Relaxed surfaces of Pb2MoSO8 (I-4)

Miller indices refer to the conventional cell with roughly a = 5.3 Å, c = 11.8 Å. A slab's termination, or an adsorbate's site, needn't be the most stable one. Unless it was free, the lattice is the bulk crystal's, which may come from another functional.

A (001) slab (2 Mo, 16 O, 4 Pb and 2 S atoms), relaxed in r2SCAN+rVV10 with the first 10 atoms held:
24
Lattice="5.2578 0 0 0 5.2578 0 0 0 25.4933" pbc="T T F"
O 3.264 1.043 10.423
O 1.994 4.215 10.423
S 2.629 0 11.275
Pb 0 2.629 11.275
O 1.586 0.635 12.128
O 3.672 4.623 12.128
O 3.978 1.983 13.366
O 1.28 3.275 13.366
Pb 0 0 14.313
Mo 2.629 2.629 14.313
O 4.01 0.701 7.324
O 1.248 4.556 7.324
Mo 0 0 8.32
Pb 2.629 2.629 8.326
O 0.726 1.379 9.227
O 4.531 3.879 9.227
O 1.995 1.235 15.235
O 3.263 4.023 15.235
O 4.534 1.63 16.287
O 0.724 3.627 16.287
Pb 2.629 0 17.22
S 0 2.629 17.169
O 0.989 1.915 17.981
O 4.269 3.343 17.981

A (100) slab (4 Mo, 32 O, 8 Pb and 4 S atoms), relaxed in r2SCAN+rVV10 with the first 20 atoms held:
48
Lattice="5.2578 0 0 0 12.1511 0 0 0 25.1651" pbc="T T F"
O 4.215 2.185 10.633
O 1.28 7.023 10.622
Pb 2.629 0 11.268
S 0 3.038 11.268
Mo 2.629 6.076 11.268
Pb 0 9.113 11.268
O 1.043 2.185 11.903
O 3.978 7.023 11.914
O 4.623 3.89 12.311
O 0.646 11.204 12.548
O 1.983 5.128 12.617
O 3.264 9.966 12.854
O 3.909 0.948 13.251
O 1.586 8.261 13.262
Mo 0 0 13.897
Pb 2.629 3.038 13.897
Pb 0 6.076 13.897
S 2.629 9.113 13.897
O 1.349 0.948 14.543
O 3.672 8.261 14.532
O 0.66 11.162 7.376
O 3.342 9.882 7.717
O 4.407 1.346 7.85
O 1.778 8.059 8.07
Mo 0.184 0.085 8.577
Pb 2.871 2.797 8.709
Pb 0.152 6.498 8.691
S 2.758 9.007 8.681
O 1.712 0.926 9.224
O 3.864 8.11 9.317
O 2.136 9.709 9.842
O 3.252 5.157 9.904
O 4.684 11.386 9.961
O 0.623 3.862 10.21
O 2.005 9.938 14.955
O 3.203 5.31 15.204
O 0.492 3.634 15.323
O 4.634 11.233 15.261
O 4.022 2.034 15.848
O 0.917 7.001 15.941
Pb 2.477 0.422 16.474
S 5.129 2.931 16.484
Pb 5.016 8.873 16.457
Mo 2.445 6.161 16.588
O 0.851 1.983 17.095
O 3.479 7.422 17.315
O 4.545 3.806 17.448
O 1.969 5.086 17.789

A (101) slab (3 Mo, 24 O, 6 Pb and 3 S atoms), relaxed in r2SCAN+rVV10 with the first 12 atoms held:
36
Lattice="5.2578 0 0 -2.6289 6.6199 0 0 0 27.8499" pbc="T T F"
Pb 0 3.488 12.115
O 1.586 5.746 12.4
O 0.635 0.853 12.703
O 3.275 2.11 12.914
S 2.629 6.276 13.322
O -1.586 5.241 13.566
O 1.28 3.57 14.311
Mo 2.629 2.444 14.528
O 4.623 0.024 14.618
O 1.983 1.039 15.39
O 3.978 3.057 15.497
Pb 0 5.232 15.734
O 4.405 1.07 7.547
Pb -0.003 5.674 7.5
O 0.649 2.952 7.964
O 3.322 4.318 8.088
S 0.106 1.689 8.471
O 1.262 0.7 8.679
O 1.138 5.578 9.456
Mo 2.599 4.524 9.669
O -0.514 1.894 9.822
O 2.049 3.081 10.53
O -1.376 5.17 10.684
Pb 2.648 0.721 10.908
Pb -0.099 1.334 16.955
O 1.68 3.512 17.147
O -2.102 5.399 17.497
O 3.184 0.198 17.954
S 2.61 4.156 18.104
O 3.794 3.236 18.355
O 0.859 1.434 19.205
O 1.933 4.405 19.382
Mo 2.378 0.484 19.513
O -0.66 5.602 20.301
Pb -0.19 3.233 20.373
O 3.372 1.428 20.598

A (112) slab (4 Mo, 32 O, 8 Pb and 4 S atoms), relaxed in r2SCAN+rVV10 with the first 20 atoms held:
48
Lattice="7.1228 0 0 0 7.4356 0 0 0 27.2486" pbc="T T F"
O 4.115 5.129 11.848
Pb 5.182 0 11.918
S 1.621 1.859 11.918
Mo 5.182 3.718 11.918
Pb 1.621 5.577 11.918
O 2.499 0.672 12.117
O 0.274 1.57 12.485
O 2.197 3.045 12.609
O 5.254 3.221 13.616
O 6.695 5.865 13.632
O 2.693 6.025 14.171
O 4.786 0.497 14.38
O 2.174 1.411 15.019
Mo 3.242 0 15.089
Pb 6.803 1.859 15.089
Pb 3.242 3.718 15.089
S 6.803 5.577 15.089
O 0.558 4.39 15.288
O 5.457 5.288 15.657
O 0.257 6.763 15.78
O 3.474 5.807 7.418
O 6.623 6.195 7.738
O 1.54 0.663 8.095
O 5.99 1.561 8.507
Mo 7.103 0.158 8.686
Pb 6.935 4.056 8.756
S 3.593 5.605 8.83
Pb 3.525 1.772 8.861
O 4.604 4.523 9.16
O 2.303 5.161 9.455
O 4.04 6.878 9.541
O 0.003 6.999 10.378
O 1.524 2.151 10.466
O 4.612 2.298 11.005
O 6.723 4.216 11.166
O 4.704 2.107 16.607
O 3.273 6.923 16.793
O 0.88 2.271 17.304
O 2.88 4.325 17.549
S 4.884 1.829 18.081
Pb 1.42 0.232 18.207
O 5.792 0.651 18.217
Mo 1.33 3.765 18.248
O 0.244 5.201 18.229
Pb 5.015 5.486 18.151
O 3.58 1.533 18.693
O 5.504 3.025 18.694
O 1.576 3.325 19.865
